Relaxed point defects in Pa2PNi9 (P-6m2)

Each is one defect in a periodic cell, named by the atoms that it adds and removes. Nearby atoms may have rearranged, and its site needn't be the most stable one. Unless it was free, the lattice is the bulk crystal's, which may come from another functional.

One interstitial He atom (HeNi36P4Pa8), relaxed in r2SCAN with the lattice free:
49
Lattice="4.9089 0.0056 7.7341 4.8651 -0.0028 -7.706 -4.8846 8.442 -0.0091" pbc="T T T"
He 4.929 0.012 -6.008
Ni 3.598 2.223 -5.96
Ni 1.269 6.227 -5.689
Ni 2.612 1.355 -3.903
Ni 4.707 2.899 -3.876
Pa 2.306 4.227 -3.927
Ni -0.193 5.569 -3.877
Ni 2.528 7.121 -3.879
Pa 4.958 0.025 -3.705
Ni 1.164 2.097 -2.095
Ni 6.05 2.138 -2.056
Ni 1.183 6.349 -2.056
Ni 2.433 0.012 -1.88
Ni 7.222 0.018 -1.863
Ni 3.627 2.145 -1.812
Ni 0.003 4.215 -1.814
Ni 4.884 4.252 -1.82
Ni -1.273 6.333 -1.811
Ni 3.597 6.328 -1.84
Pa 4.699 0.029 -0.015
Ni 2.151 1.478 -0.025
Ni 7.098 1.55 -0.031
P 0.147 2.752 0.04
P 5.073 2.806 -0.028
Pa 2.586 4.222 -0.03
Pa -2.29 4.308 -0.039
Ni 0.219 5.757 -0.021
Ni 5.091 5.826 -0.022
P 2.271 7.015 0.035
P -2.717 7.111 0.017
Ni 2.561 0.021 1.824
Ni 7.22 0.024 1.782
Ni 3.683 2.144 1.758
Ni 4.895 4.232 1.785
Ni -0.008 4.272 1.811
Ni 3.587 6.239 1.781
Ni -1.228 6.345 1.782
Ni 6.095 2.143 2.019
Ni 1.294 2.29 2.03
Ni 1.196 6.358 2.042
Pa 5.009 0.025 3.641
Ni 2.585 1.37 3.824
Ni 4.744 2.924 3.832
Pa 2.323 4.252 3.797
Ni -0.197 5.57 3.842
Ni 2.63 7.143 3.824
Ni 1.212 6.381 5.61
Ni 3.638 2.167 5.843
Pa 4.676 0.056 7.178
